Relaxed point defects in Ga2ZnSiN4 (Pmn21)

Each is one defect in a periodic cell, named by the atoms that it adds and removes. Nearby atoms may have rearranged, and its site needn't be the most stable one. Unless it was free, the lattice is the bulk crystal's, which may come from another functional.

N in place of one Ga atom (Ga15N33Si8Zn8, charge +1, atomic moments summing to 0.8 μB), loosely relaxed in r2SCAN:
64
Lattice="6.3091 5.3704 -5.1044 6.3091 -5.3704 -5.1044 -6.3091 5.3704 -5.1044" pbc="T T T"
N 6.325 4.378 -13.577
Ga 4.731 3.621 -12.774
Ga 7.899 3.614 -12.747
N 9.491 1.014 -11.009
N 2.783 1.19 -11.006
N 3.141 6.333 -11.014
N 1.395 3.228 -10.839
N 4.881 3.608 -10.827
N 7.725 3.617 -10.805
N 1.462 8.962 -10.817
N 6.217 0.75 -10.715
N 1.525 1.782 -10.534
Ga 4.636 1.81 -10.176
Ga 7.857 1.763 -10.215
Si -0.021 4.324 -10.179
Zn 3.151 4.45 -10.213
Si 6.3 4.438 -10.21
Ga 1.588 7.108 -10.19
Si 0.119 9.843 -10.196
N 6.291 -1.016 -8.454
N -0.006 4.324 -8.457
N 6.306 4.355 -8.463
N -1.748 1.748 -8.268
N 8.036 1.751 -8.267
N 3.152 -0.716 -8.165
N 9.444 -0.749 -8.163
N 4.563 1.772 -8.245
N 3.142 4.64 -8.185
N -1.768 7.132 -8.221
N 1.719 7.129 -8.241
N 1.716 1.755 -8.084
Ga 4.706 -1.766 -7.665
Ga 7.877 -1.811 -7.737
Zn 0.008 0.884 -7.678
Zn 6.302 0.857 -7.664
Si 9.449 0.923 -7.66
Ga 1.586 3.589 -7.659
Ga 4.723 3.621 -7.652
Ga 7.886 3.591 -7.665
Zn -0.019 6.213 -7.655
Si 3.148 6.306 -7.654
Si 3.15 0.948 -7.628
Ga -1.6 3.598 -7.645
N 3.209 1.028 -5.877
N 6.601 -4.445 -5.664
N 4.862 -1.767 -5.716
N -1.465 3.633 -5.698
N 1.398 3.654 -5.707
N 4.964 3.697 -5.703
N 6.374 0.629 -5.618
N -0.024 0.729 -5.629
Ga 1.56 1.78 -5.198
Ga 4.767 -3.577 -5.097
Zn 3.145 -0.847 -5.091
Ga -1.59 1.76 -5.114
Ga 4.791 1.769 -5.084
Si -0.033 4.446 -5.097
Zn 3.154 4.509 -5.107
Zn -3.19 4.564 -5.087
N 1.687 1.761 -3.267
N -1.75 1.759 -3.162
N 3.142 -0.71 -3.022
Zn -0.006 0.878 -2.644
Si 3.057 0.975 -2.615

N in place of one Ga atom (Ga15N33Si8Zn8, charge -1, atomic moments summing to 0.7 μB), loosely relaxed in r2SCAN:
64
Lattice="6.3091 5.3704 -5.1044 6.3091 -5.3704 -5.1044 -6.3091 5.3704 -5.1044" pbc="T T T"
N 6.311 4.344 -13.588
Ga 4.75 3.58 -12.772
Ga 7.892 3.609 -12.774
Si 3.164 6.304 -12.761
N 3.317 0.922 -11.08
N 9.446 1.03 -11.018
N 3.154 6.368 -11.013
N 1.388 3.596 -10.809
N 4.9 3.596 -10.823
N 7.721 3.596 -10.828
N 1.403 8.963 -10.821
N 6.331 0.725 -10.692
N 1.359 2.401 -10.317
Ga 4.706 1.74 -10.204
Ga 7.878 1.761 -10.202
Si 6.316 4.423 -10.214
Zn 3.276 4.542 -10.181
Ga 1.578 7.144 -10.199
N 6.31 4.324 -8.48
N 6.32 -1.032 -8.439
N -0.004 4.36 -8.439
N 8.051 1.745 -8.252
N -1.737 1.757 -8.257
N -1.712 7.124 -8.287
N 1.734 7.124 -8.262
N 3.157 -0.735 -8.16
N 9.488 -0.737 -8.171
N 4.58 1.742 -8.25
N 3.153 4.641 -8.176
N 1.741 1.777 -8.03
Ga 7.943 -1.809 -7.786
Ga 4.718 -1.777 -7.661
Zn 0.04 0.879 -7.747
Zn 6.31 0.859 -7.665
Ga 7.894 3.599 -7.654
Si 3.157 6.315 -7.651
Si 3.149 0.938 -7.631
Ga -1.596 3.597 -7.628
Ga 1.589 3.586 -7.625
Ga 4.733 3.584 -7.65
Zn -0.005 6.239 -7.623
Si -3.114 6.277 -7.634
N 3.195 0.953 -5.873
N 4.897 -1.773 -5.71
N 4.878 3.545 -5.713
N -1.407 3.598 -5.693
N 1.436 3.624 -5.664
N -0.004 0.712 -5.623
N 6.329 0.717 -5.621
Ga 1.588 1.736 -5.151
Ga 4.766 -3.633 -5.106
Zn 3.142 -0.894 -5.104
Ga 4.74 1.744 -5.098
Ga -1.551 1.77 -5.104
Si 0.004 4.429 -5.091
Si 6.285 4.432 -5.132
Zn 3.187 4.52 -5.138
Zn -3.234 4.603 -5.097
Si 6.217 -0.894 -5.047
N 1.765 1.727 -3.18
N -1.741 1.76 -3.167
N 3.152 -0.763 -3.093
Zn 0.031 0.848 -2.541
N -0.195 0.622 -0.629

N in place of one Ga atom (Ga15N33Si8Zn8, charge -3, atomic moments summing to 0.7 μB), loosely relaxed in r2SCAN:
64
Lattice="6.3091 5.3704 -5.1044 6.3091 -5.3704 -5.1044 -6.3091 5.3704 -5.1044" pbc="T T T"
N 6.299 4.301 -13.593
Ga 4.72 3.583 -12.764
Ga 7.895 3.6 -12.774
N 3.219 0.965 -11.073
N 9.464 1.028 -11.025
N 1.588 3.846 -10.96
N 3.185 6.431 -11.046
N 4.925 3.576 -10.825
N 7.735 3.597 -10.823
N 1.395 8.928 -10.811
N 6.311 0.747 -10.681
Ga 4.655 1.733 -10.212
Ga 7.885 1.753 -10.211
Si 0.007 4.35 -10.181
Si 6.315 4.407 -10.201
Zn 3.284 4.559 -10.248
Ga 1.577 7.098 -10.212
N 1.153 2.951 -9.923
N 6.315 -1.033 -8.478
N 6.307 4.293 -8.467
N -0.073 4.473 -8.409
N 4.537 1.724 -8.25
N 8.044 1.74 -8.264
N -1.735 1.771 -8.291
N -1.724 7.133 -8.252
N 1.749 7.119 -8.264
N 3.161 -0.76 -8.17
N 9.488 -0.72 -8.205
N 3.168 4.632 -8.207
Ga 1.559 3.505 -7.86
Ga 7.925 -1.836 -7.762
Ga 4.733 -1.789 -7.679
Zn -0.038 0.814 -7.734
Si 9.479 0.942 -7.68
Ga 4.713 3.567 -7.651
Si 3.165 6.292 -7.656
Zn 6.299 0.826 -7.647
N 1.678 1.649 -7.627
Ga -1.589 3.611 -7.627
Ga 7.887 3.584 -7.639
Si -3.152 6.293 -7.642
Zn -0.006 6.267 -7.6
Si 3.161 0.881 -7.549
N 4.905 -1.792 -5.753
N 3.306 0.871 -5.808
N 4.865 3.517 -5.714
N -1.414 3.609 -5.692
N 1.429 3.664 -5.736
N -0.046 0.681 -5.599
N 6.336 0.691 -5.609
Ga 1.61 1.739 -5.373
Zn 3.16 4.499 -5.161
Ga 4.847 -3.637 -5.143
Zn 3.185 -0.947 -5.072
Ga 4.794 1.709 -5.055
Ga -1.544 1.775 -5.1
Si 0.018 4.434 -5.12
Si 6.273 4.408 -5.142
Zn -3.247 4.61 -5.111
N 1.764 1.724 -3.271
N -1.732 1.742 -3.168
N 3.137 -0.772 -3.066
Zn 0.074 0.853 -2.543
N -0.119 0.596 -0.616

N in place of one Si atom (Ga16N33Si7Zn8, charge +1), loosely relaxed in r2SCAN:
64
Lattice="6.3091 5.3704 -5.1044 6.3091 -5.3704 -5.1044 -6.3091 5.3704 -5.1044" pbc="T T T"
N 6.299 4.346 -13.548
Ga 4.712 3.597 -12.748
Ga 7.888 3.597 -12.748
N 3.105 1.067 -10.997
N 9.496 1.068 -10.996
N 3.16 6.385 -11.009
N 6.3 0.746 -10.763
N 4.869 3.62 -10.798
N 7.729 3.621 -10.798
N 1.398 8.915 -10.791
N 1.228 3.706 -10.733
Ga 1.505 1.772 -10.18
Ga 4.728 1.773 -10.2
Ga 7.872 1.774 -10.201
Si 6.299 4.442 -10.189
Zn 3.138 4.537 -10.191
Ga 1.573 7.06 -10.179
Si -0.01 9.763 -10.186
N -0.013 4.357 -8.676
N 6.3 -1.008 -8.511
N 6.3 4.352 -8.446
N -1.745 1.76 -8.257
N 1.725 1.76 -8.258
N 3.159 -0.739 -8.15
N 9.442 -0.738 -8.152
N 4.577 1.744 -8.243
N 8.022 1.744 -8.244
N 3.17 4.658 -8.158
N -1.752 7.116 -8.246
N 1.732 7.116 -8.246
Zn 6.3 0.82 -7.656
Ga -1.612 3.618 -7.727
Ga 1.59 3.617 -7.731
Zn -0.01 6.23 -7.703
Ga 4.761 -1.726 -7.644
Ga 7.841 -1.727 -7.646
Zn -0.01 0.853 -7.638
Si 3.145 0.936 -7.649
Si 9.453 0.936 -7.648
Ga 4.726 3.591 -7.64
Ga 7.873 3.59 -7.638
Si 3.168 6.33 -7.638
N 3.128 1.015 -5.905
N -1.422 3.638 -5.771
N 1.404 3.639 -5.774
N 4.892 3.542 -5.688
N 6.299 -4.677 -5.617
N 5.069 -1.659 -5.623
N 6.299 0.482 -5.574
N -0.012 0.743 -5.601
Ga 4.786 -3.598 -5.075
N 6.295 -0.965 -5.112
Zn 3.148 -0.833 -5.087
Ga 4.716 1.688 -5.074
Ga -1.574 1.798 -5.104
Ga 1.551 1.798 -5.107
Zn -3.169 4.508 -5.111
Si -0.009 4.452 -5.149
Zn 3.153 4.508 -5.112
N 3.118 -0.712 -3.054
N -1.731 1.8 -3.137
N 1.713 1.8 -3.142
Zn -0.007 0.858 -2.558
Si 3.121 0.959 -2.535

N in place of one Si atom (Ga16N33Si7Zn8, charge +3), loosely relaxed in r2SCAN:
64
Lattice="6.3091 5.3704 -5.1044 6.3091 -5.3704 -5.1044 -6.3091 5.3704 -5.1044" pbc="T T T"
N 6.312 4.353 -13.557
Ga 4.723 3.621 -12.769
Ga 7.888 3.605 -12.752
N 3.155 1.001 -11.022
N 9.497 1.097 -10.993
N 3.139 6.353 -10.999
N 1.808 3.368 -10.927
N 4.909 3.603 -10.816
N 7.711 3.609 -10.804
N 1.394 8.914 -10.788
N 6.304 0.744 -10.738
Ga 1.534 1.664 -10.164
Ga 4.741 1.765 -10.191
Ga 7.873 1.77 -10.182
Zn 3.195 4.485 -10.22
Si 6.305 4.453 -10.181
Si -0.017 9.774 -10.188
Ga 1.574 7.068 -10.144
N -0.131 4.447 -8.695
N 6.348 -1.025 -8.478
N 6.302 4.361 -8.446
N -1.741 7.127 -8.258
N 3.16 -0.727 -8.151
N 9.481 -0.722 -8.219
N 8.009 1.735 -8.223
N -1.748 1.766 -8.234
N 1.708 1.764 -8.25
N 4.573 1.751 -8.248
N 3.164 4.676 -8.18
N 1.73 7.124 -8.232
Ga 7.94 -1.793 -7.722
Ga 4.763 -1.703 -7.662
Zn 6.289 0.818 -7.664
Si 3.146 0.947 -7.652
Si 9.449 0.922 -7.653
Ga -1.647 3.585 -7.658
Ga 1.612 3.626 -7.74
Ga 4.725 3.603 -7.66
Zn -0.023 0.844 -7.633
Ga 7.858 3.577 -7.631
Zn -0.005 6.294 -7.647
Si 3.172 6.347 -7.632
N 3.132 1.007 -5.908
N 1.393 3.644 -5.795
N -1.438 3.634 -5.73
N 4.883 3.59 -5.716
N 6.29 -4.663 -5.622
N 5.088 -1.596 -5.585
N -0.032 0.743 -5.611
N 6.221 0.477 -5.519
Zn 3.144 4.544 -5.151
Zn 3.016 -0.791 -5.066
Ga -1.586 1.779 -5.08
Ga 1.526 1.794 -5.146
Ga 4.631 1.813 -5.072
Si -0.005 4.446 -5.128
Zn -3.183 4.456 -5.088
Ga 4.773 -3.607 -5.037
N 5.895 -0.714 -4.925
N 1.727 1.739 -3.209
N 3.124 -0.743 -3.067
N -1.723 1.816 -3.116
Zn 0 0.868 -2.562
Si 3.138 0.939 -2.578

N in place of one Si atom (Ga16N33Si7Zn8, charge -1), loosely relaxed in r2SCAN:
64
Lattice="6.3091 5.3704 -5.1044 6.3091 -5.3704 -5.1044 -6.3091 5.3704 -5.1044" pbc="T T T"
N 6.309 4.343 -13.557
Ga 7.9 3.599 -12.756
Ga 4.697 3.621 -12.74
N 3.201 0.864 -11.008
N 9.519 1.115 -11.002
N 3.159 6.396 -11.02
N 1.847 3.415 -10.935
N 4.951 3.588 -10.816
N 7.745 3.619 -10.807
N 1.38 8.886 -10.787
N 6.327 0.738 -10.733
Ga 1.629 1.745 -10.254
Ga 4.724 1.75 -10.223
Ga 7.887 1.778 -10.193
Si 6.325 4.429 -10.201
Zn 3.204 4.505 -10.212
Ga 1.521 7.003 -10.185
Si -0.011 9.779 -10.195
N -0.128 4.455 -8.629
N 6.359 -1.03 -8.483
N 6.303 4.35 -8.455
N 1.729 1.748 -8.285
N 4.582 1.744 -8.256
N -1.729 1.786 -8.253
N 9.494 -0.691 -8.247
N 8.024 1.743 -8.238
N 3.176 4.676 -8.16
N -1.781 7.147 -8.232
N 1.734 7.117 -8.246
N 3.179 -0.742 -8.143
Ga 1.537 3.644 -7.848
Zn 0.001 0.861 -7.665
Si 3.145 0.944 -7.658
Si 9.472 0.941 -7.663
Ga -1.624 3.637 -7.678
Ga 4.718 3.594 -7.658
Zn -0.038 6.257 -7.667
Ga 7.961 -1.789 -7.63
Ga 4.803 -1.709 -7.583
Zn 6.309 0.791 -7.592
Ga 7.866 3.581 -7.627
Si 3.176 6.342 -7.638
N 3.116 1.036 -5.922
N 1.406 3.644 -5.822
N -1.394 3.603 -5.732
N 4.878 3.601 -5.711
N 6.326 -4.664 -5.618
N 4.946 -1.57 -5.565
N -0.014 0.726 -5.62
N 6.161 0.59 -5.501
Zn 3.147 4.55 -5.166
Ga 4.825 -3.521 -5.079
Zn 3.123 -0.823 -5.09
Ga -1.571 1.777 -5.096
Ga 1.544 1.804 -5.146
Ga 4.667 1.771 -5.066
Zn -3.157 4.422 -5.087
Si 0.015 4.438 -5.127
N 6.073 -0.795 -4.996
N 1.727 1.731 -3.212
N 3.099 -0.745 -3.065
N -1.721 1.812 -3.131
Zn 0.01 0.868 -2.557
Si 3.125 0.919 -2.538

N in place of one Si atom (Ga16N33Si7Zn8, charge -3), loosely relaxed in r2SCAN:
64
Lattice="6.3091 5.3704 -5.1044 6.3091 -5.3704 -5.1044 -6.3091 5.3704 -5.1044" pbc="T T T"
N 6.311 4.343 -13.555
Ga 4.705 3.58 -12.804
Ga 7.899 3.588 -12.77
Si 3.166 6.287 -12.756
N 3.205 0.95 -11.024
N 9.477 1.059 -11.019
N 3.19 6.409 -11.012
N 1.643 3.496 -10.839
N 4.912 3.62 -10.848
N 7.689 3.605 -10.83
N 6.315 0.718 -10.716
N 1.493 9.116 -10.748
Ga 1.599 1.766 -10.246
Ga 4.721 1.792 -10.241
Ga 7.895 1.776 -10.226
Si 6.295 4.423 -10.194
Zn 3.138 4.505 -10.222
Ga 1.585 7.176 -10.236
N 6.338 -1.07 -8.478
N -0.233 4.339 -8.523
N 6.282 4.318 -8.451
N 1.718 1.704 -8.27
N 4.515 1.755 -8.326
N 8.122 1.766 -8.324
N -1.741 7.093 -8.251
N 1.734 7.105 -8.265
N 9.458 -0.729 -8.199
N -1.71 1.719 -8.217
N 3.159 4.64 -8.168
N 3.195 -0.761 -8.115
Ga 1.501 3.614 -7.88
Zn 6.332 0.788 -7.758
Si 3.151 0.926 -7.653
Zn -0.016 6.176 -7.673
Ga 7.918 -1.794 -7.564
Zn 0.01 0.841 -7.637
Ga 4.722 3.54 -7.566
Ga 7.823 3.537 -7.574
Ga -1.687 3.569 -7.602
Si 3.164 6.299 -7.647
Ga 4.806 -1.751 -7.5
N 6.381 1.49 -6.053
N 3.145 0.991 -5.917
N 1.39 3.612 -5.812
N -1.427 3.591 -5.673
N 4.826 3.702 -5.663
N 6.318 -4.633 -5.605
N 0.01 0.728 -5.588
N 4.816 -1.74 -5.515
Ga 4.779 -3.592 -5.053
Zn 3.08 -0.884 -5.056
Ga 4.857 1.424 -5.075
Ga -1.56 1.763 -5.062
Ga 1.6 1.794 -5.126
Si 0.008 4.405 -5.118
Si 6.287 4.429 -5.103
Zn 3.123 4.518 -5.139
Zn -3.112 4.53 -5.044
N 5.616 -0.669 -4.76
N 1.745 1.729 -3.188
N -1.724 1.772 -3.115
N 3.073 -0.769 -3.036
Zn 0.016 0.838 -2.541
Si 3.147 0.898 -2.546

N in place of one Si atom (Ga16N33Si7Zn8, charge -5), loosely relaxed in r2SCAN:
64
Lattice="6.3091 5.3704 -5.1044 6.3091 -5.3704 -5.1044 -6.3091 5.3704 -5.1044" pbc="T T T"
N 6.328 4.345 -13.557
Ga 4.728 3.54 -12.844
Ga 7.914 3.6 -12.763
Si 3.195 6.293 -12.744
N 3.236 0.988 -11.023
N 9.458 1.015 -11.007
N 3.194 6.418 -11.001
N 4.898 3.612 -10.856
N 1.67 3.525 -10.837
N 7.636 3.574 -10.839
N 1.541 9.177 -10.755
N 6.332 0.738 -10.663
Ga 1.633 1.82 -10.207
Ga 4.75 1.793 -10.197
Ga 7.911 1.764 -10.189
Si 6.275 4.413 -10.196
Zn 3.146 4.517 -10.185
Ga 1.61 7.233 -10.212
Si 0.014 9.839 -10.211
N 6.363 -1.112 -8.513
N 6.314 4.311 -8.454
N 4.528 1.755 -8.285
N 8.147 1.763 -8.292
N 0.009 4.393 -8.276
N -1.705 7.042 -8.299
N 1.788 7.138 -8.257
N 3.139 -0.72 -8.181
N 9.485 -0.732 -8.168
N -1.674 1.707 -8.205
N 1.735 1.738 -8.244
N 3.206 4.635 -8.152
Ga -1.527 3.604 -7.688
Ga 1.569 3.625 -7.719
Ga 7.914 -1.788 -7.554
Ga 4.73 -1.682 -7.578
Zn 6.287 0.659 -7.578
Zn 0.042 0.843 -7.628
Si 3.15 0.932 -7.626
Ga 7.864 3.533 -7.565
Zn 0.051 6.192 -7.64
Si -3.123 6.267 -7.645
Si 3.198 6.296 -7.633
Ga 4.768 3.528 -7.518
N 6.371 1.685 -6.008
N 5.317 -0.695 -5.884
N 3.08 0.993 -5.9
N 4.447 -1.911 -5.704
N -1.401 3.591 -5.682
N 1.455 3.601 -5.711
N 4.857 3.875 -5.684
N 6.377 -4.58 -5.592
N 0.006 0.719 -5.575
Ga 4.78 -3.619 -5.062
Ga 4.927 1.007 -5.099
Ga -1.55 1.773 -5.069
Ga 1.598 1.791 -5.077
Si 0.037 4.407 -5.127
Zn 3.145 4.513 -5.089
Zn -3.061 4.562 -5.083
Zn 2.952 -0.892 -5.039
N 1.768 1.715 -3.151
N -1.697 1.754 -3.139
N 3.134 -0.771 -3.037
Zn 0.027 0.841 -2.523

N in place of one Si atom (Ga16N33Si7Zn8, charge +2, atomic moments summing to 0.7 μB), loosely relaxed in r2SCAN:
64
Lattice="6.3091 5.3704 -5.1044 6.3091 -5.3704 -5.1044 -6.3091 5.3704 -5.1044" pbc="T T T"
N 6.308 4.35 -13.558
Ga 7.887 3.605 -12.75
Ga 4.722 3.614 -12.749
N 3.163 0.96 -11.016
N 9.502 1.097 -10.99
N 3.139 6.377 -11.001
N 1.726 3.443 -10.913
N 4.903 3.595 -10.811
N 7.722 3.607 -10.805
N 1.384 8.912 -10.792
N 6.313 0.736 -10.739
Ga 1.574 1.692 -10.206
Ga 4.731 1.757 -10.21
Ga 7.874 1.769 -10.185
Si 6.299 4.433 -10.194
Zn 3.201 4.514 -10.207
Si -0.014 9.781 -10.19
Ga 1.577 7.077 -10.149
N -0.138 4.449 -8.693
N 6.339 -1.026 -8.485
N 6.301 4.355 -8.452
N 4.574 1.748 -8.251
N 1.714 1.767 -8.266
N -1.745 7.12 -8.256
N 9.48 -0.724 -8.21
N 8.01 1.731 -8.227
N -1.745 1.762 -8.236
N 3.163 4.679 -8.167
N 1.73 7.123 -8.233
N 3.157 -0.731 -8.15
Ga 7.926 -1.786 -7.711
Ga 4.76 -1.704 -7.667
Zn 6.288 0.815 -7.669
Si 3.144 0.945 -7.659
Ga -1.651 3.581 -7.651
Ga 1.615 3.621 -7.741
Ga 4.724 3.6 -7.664
Zn -0.011 0.846 -7.64
Si 9.448 0.923 -7.647
Ga 7.858 3.575 -7.634
Zn -0.008 6.292 -7.642
Si 3.172 6.346 -7.627
N 3.131 1.008 -5.914
N 1.4 3.637 -5.793
N -1.415 3.614 -5.732
N 4.883 3.594 -5.715
N 6.299 -4.655 -5.618
N 5.077 -1.588 -5.581
N -0.023 0.73 -5.612
N 6.209 0.484 -5.514
Zn 3.019 -0.796 -5.069
Ga -1.578 1.775 -5.085
Ga 1.53 1.789 -5.133
Ga 4.623 1.818 -5.067
Si -0.001 4.443 -5.132
Zn -3.169 4.463 -5.101
Zn 3.144 4.547 -5.139
Ga 4.782 -3.606 -5.039
N 5.883 -0.707 -4.92
N 1.738 1.74 -3.198
N 3.126 -0.751 -3.076
N -1.723 1.813 -3.117
Zn 0.006 0.863 -2.561
Si 3.138 0.921 -2.551

N in place of one Si atom (Ga16N33Si7Zn8, charge -2, atomic moments summing to 0.8 μB), loosely relaxed in r2SCAN:
64
Lattice="6.3091 5.3704 -5.1044 6.3091 -5.3704 -5.1044 -6.3091 5.3704 -5.1044" pbc="T T T"
N 6.315 4.337 -13.564
Ga 4.711 3.594 -12.776
Ga 7.904 3.593 -12.761
Si 3.158 6.289 -12.754
N 3.2 0.946 -11.03
N 9.485 1.042 -11.008
N 3.193 6.404 -11.012
N 1.598 3.51 -10.826
N 4.918 3.614 -10.835
N 7.72 3.611 -10.818
N 1.457 9.036 -10.783
N 6.319 0.727 -10.742
Ga 1.601 1.768 -10.254
Ga 4.731 1.776 -10.242
Ga 7.893 1.77 -10.22
Si 6.309 4.426 -10.203
Zn 3.131 4.498 -10.239
Ga 1.582 7.136 -10.223
N 6.346 -1.029 -8.477
N -0.209 4.31 -8.54
N 6.291 4.337 -8.458
N 1.726 1.714 -8.28
N 4.545 1.768 -8.308
N 8.091 1.77 -8.298
N -1.744 7.12 -8.268
N 1.743 7.118 -8.254
N 9.467 -0.727 -8.206
N -1.717 1.72 -8.219
N 3.151 4.659 -8.177
N 3.192 -0.746 -8.121
Ga 1.519 3.606 -7.867
Si 3.158 0.942 -7.655
Zn 6.327 0.859 -7.69
Zn -0.018 6.189 -7.714
Ga 7.911 -1.776 -7.564
Zn 0.015 0.841 -7.643
Ga -1.684 3.557 -7.587
Ga 4.703 3.589 -7.638
Ga 7.857 3.575 -7.615
Si 3.166 6.318 -7.64
Ga 4.811 -1.72 -7.536
N 3.16 1.025 -5.919
N 6.375 1.057 -5.812
N 1.387 3.622 -5.82
N -1.424 3.598 -5.671
N 4.862 3.649 -5.701
N 6.322 -4.659 -5.619
N 0.012 0.729 -5.596
N 4.878 -1.788 -5.537
Zn 3.104 -0.84 -5.076
Ga 4.804 1.702 -5.119
Ga -1.557 1.762 -5.063
Ga 1.589 1.799 -5.132
Si 0.007 4.428 -5.115
Si 6.309 4.42 -5.103
Zn -3.138 4.51 -5.058
Zn 3.125 4.505 -5.141
Ga 4.783 -3.637 -5.047
N 5.434 -0.742 -4.684
N 1.745 1.744 -3.191
N -1.719 1.792 -3.108
N 3.093 -0.757 -3.046
Zn 0.021 0.858 -2.55
Si 3.153 0.916 -2.558

N in place of one Si atom (Ga16N33Si7Zn8, charge -4, atomic moments summing to 0.7 μB), loosely relaxed in r2SCAN:
64
Lattice="6.3091 5.3704 -5.1044 6.3091 -5.3704 -5.1044 -6.3091 5.3704 -5.1044" pbc="T T T"
N 6.33 4.347 -13.56
Ga 4.727 3.562 -12.826
Ga 7.914 3.602 -12.769
Si 3.195 6.3 -12.745
N 3.217 1.004 -11.011
N 9.463 1.022 -11.012
N 3.199 6.419 -11.006
N 1.59 3.555 -10.856
N 4.894 3.621 -10.846
N 7.653 3.58 -10.839
N 1.53 9.171 -10.766
N 6.33 0.732 -10.663
Ga 1.613 1.846 -10.209
Ga 4.751 1.795 -10.201
Ga 7.903 1.76 -10.197
Si 6.281 4.417 -10.196
Zn 3.102 4.514 -10.197
Ga 1.625 7.235 -10.202
N 6.337 -1.089 -8.487
N 6.32 4.312 -8.456
N 4.545 1.75 -8.284
N 8.138 1.764 -8.296
N 0.014 4.383 -8.279
N -1.712 7.064 -8.264
N 1.793 7.14 -8.251
N 3.168 -0.728 -8.169
N 9.482 -0.724 -8.175
N -1.679 1.722 -8.219
N 1.748 1.733 -8.243
N 3.189 4.625 -8.157
Ga 4.731 -1.778 -7.651
Ga -1.522 3.612 -7.672
Ga 1.565 3.617 -7.699
Ga 7.916 -1.789 -7.578
Zn 6.326 0.724 -7.621
Zn 0.042 0.847 -7.642
Si 3.163 0.933 -7.635
Ga 7.874 3.545 -7.575
Zn 0.053 6.185 -7.649
Si -3.131 6.274 -7.632
Si 3.191 6.28 -7.641
Ga 4.758 3.543 -7.546
N 6.396 1.581 -5.961
N 3.121 0.987 -5.901
N 5.261 -0.701 -5.769
N 4.508 -1.901 -5.738
N -1.405 3.589 -5.672
N 1.455 3.597 -5.689
N 4.863 3.833 -5.7
N 6.365 -4.58 -5.585
N 0.027 0.718 -5.593
Ga 4.765 -3.643 -5.057
Ga -1.538 1.757 -5.091
Ga 1.613 1.782 -5.082
Si 0.03 4.406 -5.114
Zn 3.162 4.502 -5.098
Si 6.315 4.462 -5.111
Zn -3.074 4.564 -5.087
Zn 2.962 -0.892 -5.025
Ga 4.902 1.138 -5.042
N -1.696 1.713 -3.161
N 1.766 1.713 -3.157
N 3.144 -0.764 -3.037
Zn 0.035 0.83 -2.521

Zn in place of one N atom (Ga16N31Si8Zn9, charge +1), loosely relaxed in r2SCAN:
64
Lattice="6.3091 5.3704 -5.1044 6.3091 -5.3704 -5.1044 -6.3091 5.3704 -5.1044" pbc="T T T"
N 6.309 4.207 -13.627
Ga 4.726 3.547 -12.734
Ga 7.892 3.547 -12.734
Si 3.197 6.306 -12.718
N 3.123 0.986 -11.013
N 9.494 0.984 -11.011
N 3.236 6.415 -10.971
N 4.825 3.441 -10.794
N 7.792 3.441 -10.794
N 1.424 3.655 -10.789
N 1.431 8.947 -10.848
N 6.309 0.765 -10.708
Ga 1.605 1.819 -10.266
Si 6.309 4.15 -10.263
Ga 4.695 1.657 -10.16
Ga 7.922 1.658 -10.16
Si 0 4.454 -10.175
Zn 3.203 4.522 -10.196
Ga 1.581 7.119 -10.197
N 6.308 -1.009 -8.451
N 6.309 4.31 -8.504
Zn 0.002 0.804 -8.351
N 0 4.362 -8.442
N -1.722 1.785 -8.26
N 1.723 1.786 -8.263
N -1.748 7.095 -8.263
N 1.747 7.095 -8.263
N 4.546 1.72 -8.22
N 8.072 1.72 -8.219
N 3.171 4.637 -8.178
N 3.114 -0.728 -8.129
N 9.503 -0.729 -8.128
Ga 4.711 3.578 -7.677
Ga 7.906 3.578 -7.677
Ga 4.721 -1.709 -7.61
Ga 7.896 -1.71 -7.613
Si 3.112 0.936 -7.615
Zn 6.309 0.867 -7.637
Ga -1.587 3.644 -7.641
Ga 1.587 3.643 -7.64
Zn -0.001 6.239 -7.644
Si -3.158 6.291 -7.643
Si 3.157 6.291 -7.641
Zn -0.012 0.797 -6.047
N 3.073 1.044 -5.868
N 4.884 -1.716 -5.683
N 4.876 3.577 -5.744
N -1.471 3.793 -5.701
N 1.468 3.79 -5.701
N 6.308 -4.661 -5.557
N 6.308 0.738 -5.608
Ga 4.703 -3.552 -5.16
Si 6.308 4.342 -5.157
Zn 3.105 -0.848 -5.092
Ga 4.726 1.749 -5.093
Zn -3.235 4.542 -5.066
Si -0.001 4.5 -5.086
Zn 3.231 4.539 -5.065
Ga -1.641 2.043 -4.975
Ga 1.635 2.037 -4.979
N 3.137 -0.734 -3.075
N -1.738 1.798 -3.078
N 1.737 1.797 -3.081
Zn -0.001 0.842 -2.604
